Relaxed surfaces of Ti4SiB7 (Cmcm)

Miller indices refer to the conventional cell with roughly a = 3.2 Å, b = 44.6 Å, c = 3.0 Å. A slab's termination, or an adsorbate's site, needn't be the most stable one. Unless it was free, the lattice is the bulk crystal's, which may come from another functional.

A (010) slab (14 B, 2 Si and 8 Ti atoms), relaxed in PBEsol:
24
Lattice="3.0209 0 0 0 3.2082 0 0 0 35.6802" pbc="T T F"
Si 2.266 0 7.398
Ti 0.755 1.604 8.771
B 2.266 0 9.539
B 0.755 0 10.441
Ti 2.266 1.604 11.315
B 0.755 0 12.185
B 2.266 0 13.059
Ti 0.755 1.604 13.923
B 2.266 0 14.794
B 0.755 0 15.666
Ti 2.266 1.604 16.537
B 0.755 0 17.404
B 2.266 0 18.276
Ti 0.755 1.604 19.143
B 2.266 0 20.014
B 0.755 0 20.886
Ti 2.266 1.604 21.758
B 0.755 0 22.622
B 2.266 0 23.495
Ti 0.755 1.604 24.365
B 2.266 0 25.239
B 0.755 0 26.141
Ti 2.266 1.604 26.909
Si 0.755 0 28.282

A (010) slab with Si2 beyond the crystal's formula (28 B, 6 Si and 16 Ti atoms), relaxed in PBEsol:
50
Lattice="3.2082 0 0 0 6.0418 0 0 0 38.3026" pbc="T T F"
Si 0 2.266 7.447
Si 1.604 0.768 8.662
Si 1.604 3.765 8.661
Ti 0 2.266 10.096
Ti 0 5.287 10.091
B 1.604 0.761 10.856
B 1.604 3.771 10.856
B 1.604 5.287 11.738
B 1.604 2.266 11.759
Ti 0 0.752 12.622
Ti 0 3.78 12.622
B 1.604 2.266 13.5
B 1.604 5.287 13.496
B 1.604 0.755 14.367
B 1.604 3.776 14.367
Ti 0 2.266 15.238
Ti 0 5.287 15.232
B 1.604 0.755 16.106
B 1.604 3.776 16.107
B 1.604 2.266 16.976
B 1.604 5.287 16.975
Ti 0 0.755 17.849
Ti 0 3.776 17.848
B 1.604 2.266 18.716
B 1.604 5.287 18.716
B 1.604 0.755 19.586
B 1.604 3.776 19.587
Ti 0 2.266 20.454
Ti 0 5.286 20.454
B 1.604 0.755 21.327
B 1.604 3.776 21.327
B 1.604 2.266 22.196
B 1.604 5.287 22.196
Ti 0 0.755 23.065
Ti 0 3.776 23.07
B 1.604 2.266 23.936
B 1.604 5.286 23.936
B 1.604 0.755 24.803
B 1.604 3.776 24.806
Ti 0 2.269 25.681
Ti 0 5.283 25.681
B 1.604 0.755 26.543
B 1.604 3.776 26.565
B 1.604 2.26 27.447
B 1.604 5.291 27.447
Ti 0 0.755 28.207
Ti 0 3.776 28.211
Si 1.604 2.253 29.641
Si 1.604 5.298 29.641
Si 0 0.754 30.856

A (010) slab with B14Ti8 beyond the crystal's formula (56 B, 6 Si and 32 Ti atoms), relaxed in PBEsol:
94
Lattice="4.4067 0 0 0.2648 4.3987 0 0 0 57.9716" pbc="T T F"
Si 3.889 0.55 7.462
Ti 1.686 0.55 8.734
Ti 4.021 2.749 8.734
B 3.889 0.55 9.563
B 1.818 2.749 9.557
B 2.85 1.654 10.427
B 0.786 3.845 10.427
Ti 0.65 1.649 11.304
Ti 2.986 3.849 11.304
B 2.854 1.649 12.182
B 0.782 3.849 12.182
B 1.818 2.749 13.05
B 3.889 0.55 13.051
Ti 1.686 0.55 13.919
Ti 4.021 2.749 13.919
B 3.889 0.55 14.793
B 1.818 2.749 14.791
B 2.853 1.65 15.66
B 0.783 3.849 15.66
Ti 0.65 1.65 16.534
Ti 2.986 3.849 16.534
B 2.853 1.65 17.403
B 0.783 3.849 17.403
B 3.889 0.55 18.271
B 1.818 2.749 18.271
Ti 1.686 0.55 19.141
Ti 4.021 2.749 19.141
B 3.889 0.55 20.015
B 1.818 2.749 20.015
B 2.853 1.65 20.882
B 0.783 3.849 20.882
Ti 0.65 1.65 21.753
Ti 2.986 3.849 21.753
B 2.853 1.65 22.625
B 0.783 3.849 22.625
B 3.889 0.55 23.49
B 1.818 2.749 23.49
Ti 1.686 0.55 24.37
Ti 4.021 2.749 24.37
B 3.889 0.55 25.247
B 1.818 2.749 25.247
B 2.853 1.649 26.114
B 0.783 3.849 26.114
Ti 0.65 1.65 26.919
Ti 2.986 3.849 26.919
Si 2.853 1.649 28.331
Si 0.783 3.849 28.331
Si 0.65 1.65 29.641
Si 2.986 3.849 29.641
Ti 2.853 1.65 31.053
Ti 0.783 3.849 31.053
B 0.65 1.65 31.857
B 2.986 3.849 31.857
B 1.686 0.55 32.725
B 4.021 2.749 32.725
Ti 3.889 0.55 33.602
Ti 1.818 2.749 33.602
B 1.686 0.55 34.481
B 4.021 2.749 34.481
B 0.65 1.649 35.347
B 2.986 3.849 35.347
Ti 2.853 1.649 36.218
Ti 0.783 3.849 36.218
B 0.65 1.649 37.09
B 2.986 3.849 37.09
B 1.686 0.55 37.957
B 4.021 2.749 37.957
Ti 3.889 0.55 38.83
Ti 1.818 2.749 38.83
B 1.686 0.55 39.7
B 4.021 2.749 39.7
B 0.65 1.65 40.569
B 2.986 3.849 40.569
Ti 2.853 1.649 41.438
Ti 0.783 3.849 41.438
B 0.65 1.649 42.312
B 2.986 3.849 42.312
B 1.686 0.55 43.181
B 4.021 2.749 43.179
Ti 3.889 0.55 44.053
Ti 1.818 2.749 44.053
B 1.686 0.55 44.922
B 4.021 2.749 44.92
B 0.65 1.65 45.79
B 2.986 3.849 45.79
Ti 2.853 1.65 46.667
Ti 0.783 3.849 46.667
B 0.654 1.645 47.545
B 2.982 3.853 47.545
B 1.686 0.55 48.415
B 4.021 2.749 48.409
Ti 3.889 0.55 49.238
Ti 1.818 2.749 49.238
Si 4.021 2.749 50.51

A (010) slab with Si2 beyond the crystal's formula (14 B, 4 Si and 8 Ti atoms), relaxed in PBEsol:
26
Lattice="3.0209 0 0 0 3.2082 0 0 0 38.3026" pbc="T T F"
Si 0.755 0 7.428
Si 2.266 1.604 8.677
Ti 0.755 0 10.1
B 2.266 1.604 10.859
B 0.755 1.604 11.752
Ti 2.266 0 12.629
B 0.755 1.604 13.498
B 2.266 1.604 14.369
Ti 0.755 0 15.235
B 2.266 1.604 16.107
B 0.755 1.604 16.976
Ti 2.266 0 17.848
B 0.755 1.604 18.716
B 2.266 1.604 19.587
Ti 0.755 0 20.455
B 2.266 1.604 21.326
B 0.755 1.604 22.196
Ti 2.266 0 23.068
B 0.755 1.604 23.934
B 2.266 1.604 24.805
Ti 0.755 0 25.674
B 2.266 1.604 26.551
B 0.755 1.604 27.444
Ti 2.266 0 28.203
Si 0.755 1.604 29.625
Si 2.266 0 30.874
